Relaxed structures: P-4m2 InGaAs2(112) [zincblende (110)] on Pbam Bi2Al4O9(100)

1 cell of InGaAs2(112) on 1 of Bi2Al4O9(100), with [1-10] along [001]; the film is strained by −2.6% and −2.8% in the plane and +2.0% along its normal. The learned potential PET-MAD placed the film on the substrate, for up to three pairs of terminations. DFT then relaxed up to 6 Å on each side of the interface, with the rest of the substrate held and the rest of the film rigid, and the same atoms of each slab alone.

The interface (20 Al, 22 As, 10 Bi, 11 Ga, 11 In and 45 O atoms), relaxed in r2SCAN+rVV10:
119
Lattice="5.6766 0 0 0 8.1016 0 0 0 57.6" pbc="T T F"
Bi 0.001 1.064 7.154
O 0.001 7.503 8.367
O 1.371 1.789 8.478
O 4.304 1.779 8.482
O 2.837 7.452 8.568
Al 2.838 2.262 9.251
Al 1.436 7.83 9.532
Al 4.241 7.832 9.528
O 2.837 3.84 9.872
O 5.676 0.478 10.604
O 2.834 0.953 10.572
O 1.448 6.399 10.673
O 4.227 6.402 10.674
Al 2.839 5.299 10.797
Bi 0 2.693 10.923
Bi 5.676 6.749 12.198
Al 2.837 1.318 12.342
O 0 4.592 12.385
O 1.407 2.356 12.521
O 4.268 2.356 12.519
O 2.838 4.758 12.466
O 2.838 0 13.486
Al 1.477 4.051 13.486
Al 4.199 4.051 13.486
O 2.838 3.345 14.544
O 1.421 5.721 14.46
O 4.256 5.721 14.46
O 0 3.496 14.588
Al 2.838 6.788 14.631
Bi 0 1.337 14.771
Bi 0 5.388 16.05
Al 2.838 2.737 16.189
O 0 7.547 16.233
O 2.838 7.396 16.277
O 1.421 1.67 16.36
O 4.256 1.67 16.36
Al 1.477 0 17.334
Al 4.199 0 17.334
O 2.838 4.051 17.334
O 1.421 6.432 18.308
O 4.256 6.432 18.308
O 0 0.554 18.436
O 2.838 0.706 18.392
Al 2.838 5.364 18.479
Bi 0 2.713 18.619
Bi 0 6.764 19.897
Al 2.838 1.313 20.037
O 0 4.605 20.08
O 2.838 4.757 20.124
O 1.421 2.381 20.208
O 4.256 2.381 20.208
O 2.838 0 21.182
Al 1.477 4.051 21.182
Al 4.199 4.051 21.182
O 2.841 3.32 22.201
O 1.413 5.73 22.157
O 4.258 5.734 22.173
O 5.675 3.508 22.299
Al 2.832 6.784 22.311
Bi 0.008 1.343 22.486
Bi 5.676 5.378 23.762
Al 2.86 2.74 23.855
O 4.243 1.634 24.037
O 1.464 1.653 24.027
O 0.022 7.606 23.981
O 2.816 7.225 24.069
O 2.88 4.197 24.793
Al 1.428 0.129 25.087
Al 4.325 0.123 25.144
Al 2.869 5.797 25.34
O 4.326 6.471 25.938
O 1.402 6.443 25.986
O 2.869 0.76 26.092
O 0.061 0.541 26.358
Bi 0.131 6.887 27.607
Ga 2.628 1.398 27.775
As 1.882 3.623 28.282
As 2.416 7.555 29.152
In 3.631 5.177 29.298
As 5.087 1.284 30.639
In 1.09 3.228 30.86
Ga 0.967 7.625 31.145
As 5.371 5.454 31.17
In 4.024 1.417 33.015
As 2.484 7.419 33.045
As 2.413 3.444 33.134
Ga 3.84 5.401 33.116
As 5.275 5.385 35.109
Ga 1.036 3.429 35.206
In 1.088 7.479 35.208
As 5.276 1.472 35.306
As 2.437 3.391 37.231
Ga 3.874 1.435 37.329
In 3.927 5.485 37.33
As 2.438 7.58 37.428
As 5.275 1.397 39.353
In 1.088 3.49 39.453
Ga 1.036 7.542 39.451
As 5.276 5.585 39.55
As 2.437 7.504 41.476
In 3.927 1.496 41.575
Ga 3.874 5.548 41.573
As 2.438 3.591 41.673
As 5.275 5.509 43.598
Ga 1.036 3.554 43.696
In 1.088 7.603 43.697
As 5.276 1.597 43.795
Ga 3.856 1.562 45.791
As 2.385 3.502 45.761
In 3.904 5.581 45.787
As 2.429 7.694 45.926
As 5.286 1.498 47.802
As 5.272 5.699 48
Ga 1.051 7.648 47.998
In 1.104 3.6 48.081
In 3.496 1.542 49.646
Ga 3.453 5.663 49.592
As 2.109 7.55 50.233
As 2.341 3.709 50.431

The strained slab of P-4m2 InGaAs2(112) [zincblende (110)] alone (22 As, 11 Ga and 11 In atoms), relaxed in r2SCAN+rVV10:
44
Lattice="5.6766 0 0 0 8.1016 0 0 0 35.84" pbc="T T F"
As 2.385 3.255 6.94
As 2.139 7.54 7.131
In 3.522 5.441 7.704
Ga 3.497 1.308 7.801
In 1.137 3.386 9.276
As 5.315 1.277 9.388
Ga 1.093 7.421 9.372
As 5.311 5.48 9.56
As 2.462 7.38 11.443
In 3.925 1.402 11.59
As 2.408 3.484 11.599
Ga 3.892 5.413 11.579
As 5.304 5.38 13.577
Ga 1.065 3.424 13.674
In 1.117 7.473 13.676
As 5.305 1.467 13.774
As 2.465 3.385 15.699
Ga 3.903 1.429 15.797
In 3.956 5.479 15.798
As 2.467 7.574 15.896
As 5.304 1.391 17.821
In 1.117 3.485 17.921
Ga 1.065 7.537 17.919
As 5.305 5.58 18.018
As 2.465 7.498 19.944
In 3.956 1.49 20.043
Ga 3.903 5.542 20.041
As 2.467 3.585 20.141
As 5.304 5.504 22.066
Ga 1.065 3.548 22.163
In 1.117 7.598 22.165
As 5.305 1.591 22.263
As 2.414 3.496 24.229
Ga 3.885 1.556 24.259
In 3.933 5.575 24.255
As 2.458 7.688 24.394
As 5.315 1.493 26.27
In 1.133 3.594 26.549
As 5.301 5.693 26.468
Ga 1.08 7.643 26.466
In 3.525 1.536 28.114
Ga 3.482 5.657 28.06
As 2.138 7.544 28.701
As 2.37 3.703 28.899
